Relaxed point defects in La4Ni17Ru3 (P-62m)

Each is one defect in a periodic cell, named by the atoms that it adds and removes. Nearby atoms may have rearranged, and its site needn't be the most stable one. Unless it was free, the lattice is the bulk crystal's, which may come from another functional.

One interstitial H atom (HLa8Ni34Ru6, net moment 18.7 μB), relaxed in r2SCAN with the lattice free:
49
Lattice="0 0 -7.9528 -5.1012 -8.7494 0 -5.0266 8.7063 0" pbc="T T T"
Ni -3.83 -6.551 -6.032
Ni -5.091 -4.337 -6.015
Ni -8.884 -2.193 -6.017
Ni -6.303 -2.197 -5.981
Ni -3.825 -2.221 -5.981
Ni -2.535 0 -6.032
Ni -6.288 2.161 -5.981
Ni -3.822 2.2 -6.015
Ni -5.069 4.32 -5.981
Ru -6.381 -6.527 -5.915
Ru -1.29 -2.194 -5.949
Ru -7.578 -0.02 -5.949
La -5.123 -8.708 -3.999
H -6.371 -6.545 -3.999
Ni -4.872 -5.681 -3.999
La -7.625 -4.374 -3.999
Ni -5.07 -2.973 -3.999
Ni -7.623 -1.551 -3.999
Ni -2.608 -1.38 -3.999
La -5.096 -0.05 -3.999
Ni -2.768 1.338 -3.999
Ni -7.625 1.528 -3.999
Ni -5.014 2.863 -3.999
La -7.532 4.348 -3.999
Ni -4.969 5.786 -3.999
Ru -6.381 -6.527 -2.083
Ni -3.83 -6.551 -1.966
Ni -5.091 -4.337 -1.983
Ni -8.884 -2.193 -1.981
Ni -6.303 -2.197 -2.017
Ni -3.825 -2.221 -2.017
Ru -1.29 -2.194 -2.049
Ru -7.578 -0.02 -2.049
Ni -2.535 0 -1.967
Ni -6.288 2.161 -2.017
Ni -3.822 2.2 -1.983
Ni -5.069 4.32 -2.017
La -5.117 -8.717 -0.023
Ni -5.195 -5.812 -0.023
La -2.619 -4.459 -0.023
La -7.659 -4.314 -0.023
Ni -5.084 -2.896 -0.023
Ni -2.521 -1.556 -0.023
Ni -7.529 -1.417 -0.023
La -4.952 -0.002 -0.023
Ni -7.515 1.365 -0.023
Ni -2.493 1.552 -0.023
Ni -5.074 2.914 -0.023
Ni -5.132 5.771 -0.023
